Relaxed point defects in SbNbO4 (Pnna)

Each is one defect in a periodic cell, named by the atoms that it adds and removes. Nearby atoms may have rearranged, and its site needn't be the most stable one. Unless it was free, the lattice is the bulk crystal's, which may come from another functional.

Sb in place of one Nb atom (Nb15O64Sb17, charge -1, atomic moments summing to 0.9 μB), loosely relaxed in r2SCAN:
96
Lattice="11.1695 0 0 5.5848 0 -9.988 0 11.8891 0" pbc="T T T"
O 13.122 3.617 -9.948
O 7.549 3.67 -9.907
O 6.438 8.306 -9.946
O 12.028 8.283 -9.929
O 8.791 1.122 -9.611
O 14.385 1.124 -9.598
O 10.736 10.761 -9.599
O 16.317 10.759 -9.58
Sb 12.566 0.008 -9.007
Sb 7.007 11.885 -8.991
Sb 9.042 2.971 -8.742
Nb 14.724 2.973 -8.741
Nb 10.416 8.915 -8.743
Nb 16.001 8.913 -8.745
Sb 7.014 5.949 -8.489
Sb 12.571 5.942 -8.475
O 8.802 4.826 -7.874
O 14.391 4.823 -7.887
O 5.157 7.072 -7.895
O 10.747 7.077 -7.874
O 7.563 2.278 -7.551
O 4.759 2.3 -7.48
O 13.121 2.336 -7.541
O 6.43 9.538 -7.52
O 12.02 9.573 -7.531
O 10.32 2.262 -7.445
O 9.229 9.542 -7.437
O 14.816 9.545 -7.436
O 6.015 4.822 -7.14
O 11.594 4.815 -7.121
O 7.959 7.059 -7.078
O 13.533 7.062 -7.092
Sb 4.201 5.946 -6.527
Sb 9.764 5.963 -6.499
Nb 11.872 2.973 -6.294
Nb 6.331 3.001 -6.25
Nb 7.632 8.939 -6.228
Nb 13.209 8.917 -6.25
Sb 4.21 0.003 -5.968
Sb 9.804 0.06 -5.996
O 6.019 1.112 -5.399
O 11.585 1.102 -5.409
O 13.531 10.749 -5.383
O 7.93 10.752 -5.376
O 4.706 3.584 -5.099
O 7.519 3.63 -4.961
O 10.289 3.603 -5.038
O 3.648 8.269 -5.033
O 9.243 8.257 -5.039
O 13.059 3.576 -4.933
O 6.456 8.271 -4.917
O 12.03 8.276 -4.944
O 3.213 1.107 -4.611
O 8.809 1.125 -4.603
O 5.152 10.759 -4.589
O 10.739 10.766 -4.606
Sb 6.983 0.014 -4.017
Sb 12.556 11.871 -4.025
Nb 3.517 2.967 -3.771
Nb 10.424 8.927 -3.754
Nb 9.104 2.974 -3.726
Nb 4.841 8.903 -3.746
Sb 12.572 5.935 -3.477
Sb 6.982 5.964 -3.47
O 3.237 4.826 -2.906
O 8.805 4.837 -2.888
O 5.166 7.069 -2.881
O 10.746 7.076 -2.895
O 7.486 2.362 -2.559
O 12.036 9.582 -2.56
O 1.957 2.326 -2.522
O 4.731 2.342 -2.49
O 6.44 9.573 -2.531
O 10.309 2.364 -2.423
O 3.671 9.561 -2.428
O 9.245 9.553 -2.436
O 6.007 4.841 -2.09
O 11.61 4.829 -2.1
O 2.346 7.081 -2.112
O 7.946 7.081 -2.101
Sb 4.226 5.881 -1.502
Sb 9.801 5.934 -1.524
Nb 2.047 8.896 -1.275
Nb 7.627 8.918 -1.251
Nb 0.75 2.94 -1.239
Nb 6.293 2.969 -1.203
Sb 4.172 11.865 -0.992
Sb 9.781 11.883 -0.965
O 0.428 1.117 -0.357
O 6.011 1.128 -0.381
O 2.376 10.774 -0.408
O 7.953 10.768 -0.391
O 4.723 3.663 -0.074
O 10.333 3.634 -0.032
O 3.631 8.281 -0.03
O 9.223 8.266 -0.039
